Relaxed crystal structures

Ni4CdP3 (Imm2), relaxed in r2SCAN:
{"group": "Imm2", "cell": {"a": 3.34, "b": 10.872, "c": 5.684}, "sites": [["Ni", "4d", 0, 0.1245, 0], ["Ni", "4d", 0, 0.3375, 0.139], ["Cd", "2a", 0, 0, 0.416], ["P", "2b", 0, 0.5, 0.3634], ["P", "4d", 0, 0.2932, 0.7528]]}

Mo4CP3 (P63/mmc), relaxed in r2SCAN:
{"group": "P6_3/mmc", "cell": {"a": 3.274, "c": 23.471}, "sites": [["C", "2a", 0, 0, 0], ["Mo", "4f", "1/3", "2/3", 0.0444], ["Mo", "4f", "1/3", "2/3", 0.1827], ["P", "4f", "2/3", "1/3", 0.1179], ["P", "2d", "2/3", "1/3", 0.25]]}

Nb4CP3 (P63/mmc), relaxed in r2SCAN:
{"group": "P6_3/mmc", "cell": {"a": 3.329, "c": 24.704}, "sites": [["C", "2a", 0, 0, 0], ["Nb", "4f", "1/3", "2/3", 0.0461], ["Nb", "4f", "1/3", "2/3", 0.1824], ["P", "4f", "2/3", "1/3", 0.1174], ["P", "2d", "2/3", "1/3", 0.25]]}

Mo4BP3 (Cmcm), relaxed in r2SCAN:
{"group": "Cmcm", "cell": {"a": 3.169, "b": 42.933, "c": 3.146}, "sites": [["Mo", "4c", 0, 0.0297, 0.25], ["Mo", "4c", 0, 0.9042, 0.25], ["Mo", "4c", 0, 0.1619, 0.25], ["Mo", "4c", 0, 0.773, 0.25], ["B", "4c", 0, 0.4889, 0.25], ["P", "4c", 0, 0.5733, 0.25], ["P", "4c", 0, 0.3607, 0.25], ["P", "4c", 0, 0.7056, 0.25]]}

Mo4SiP3 (P-6m2), relaxed in r2SCAN:
{"group": "P-6m2", "cell": {"a": 6.463, "c": 3.217}, "sites": [["Si", "1a", 0, 0, 0], ["P", "3j", 0.4998, 0.5002, 0], ["Mo", "3k", 0.1705, 0.8295, 0.5], ["Mo", "1f", "2/3", "1/3", 0.5]]}

Co4BP3 (Pm), relaxed in r2SCAN:
{"group": "Pm", "cell": {"a": 4.873, "b": 3.117, "c": 5.493, "beta": 89.61}, "sites": [["Co", "1a", 0.005, 0, 0.21], ["Co", "1a", 0.5003, 0, 0.3188], ["Co", "1b", 0.0095, 0.5, 0.8041], ["Co", "1b", 0.5022, 0.5, 0.7107], ["B", "1a", 0.1961, 0, 0.5827], ["P", "1a", 0.6976, 0, 0.9288], ["P", "1b", 0.8372, 0.5, 0.4439], ["P", "1b", 0.318, 0.5, 0.0888]]}

TaCo4P3 (Imm2), relaxed in r2SCAN:
{"group": "Imm2", "cell": {"a": 3.304, "b": 10.687, "c": 5.423}, "sites": [["Co", "4d", 0, 0.1194, 0], ["Co", "4d", 0, 0.3375, 0.1284], ["Ta", "2a", 0, 0, 0.4363], ["P", "2b", 0, 0.5, 0.3516], ["P", "4d", 0, 0.3013, 0.7439]]}

Mo4SiP3 (P-6m2), relaxed in r2SCAN:
{"group": "P-6m2", "cell": {"a": 3.219, "c": 12.943}, "sites": [["Si", "1a", 0, 0, 0], ["P", "2g", 0, 0, 0.2521], ["P", "1b", 0, 0, 0.5], ["Mo", "2h", "1/3", "2/3", 0.1306], ["Mo", "2h", "1/3", "2/3", 0.3768]]}

Fe4SiP3 (Pm), relaxed in r2SCAN:
{"group": "Pm", "cell": {"a": 5.191, "b": 3.043, "c": 5.779, "beta": 90.31}, "sites": [["Fe", "1a", 0.002, 0, 0.198], ["Fe", "1a", 0.5074, 0, 0.2976], ["Fe", "1b", 0.9957, 0.5, 0.8142], ["Fe", "1b", 0.5056, 0.5, 0.7068], ["Si", "1a", 0.1921, 0, 0.5689], ["P", "1a", 0.6888, 0, 0.9348], ["P", "1b", 0.8158, 0.5, 0.4414], ["P", "1b", 0.3134, 0.5, 0.0717]]}

Fe4SiP3 (Pm), no spin, relaxed in r2SCAN:
{"group": "Pm", "cell": {"a": 5.205, "b": 2.888, "c": 5.872, "beta": 90.08}, "sites": [["Fe", "1a", 0.002, 0, 0.198], ["Fe", "1a", 0.5079, 0, 0.2842], ["Fe", "1b", 1.0013, 0.5, 0.801], ["Fe", "1b", 0.5108, 0.5, 0.7024], ["Si", "1a", 0.1961, 0, 0.5549], ["P", "1a", 0.6976, 0, 0.9333], ["P", "1b", 0.8219, 0.5, 0.4385], ["P", "1b", 0.3137, 0.5, 0.0575]]}
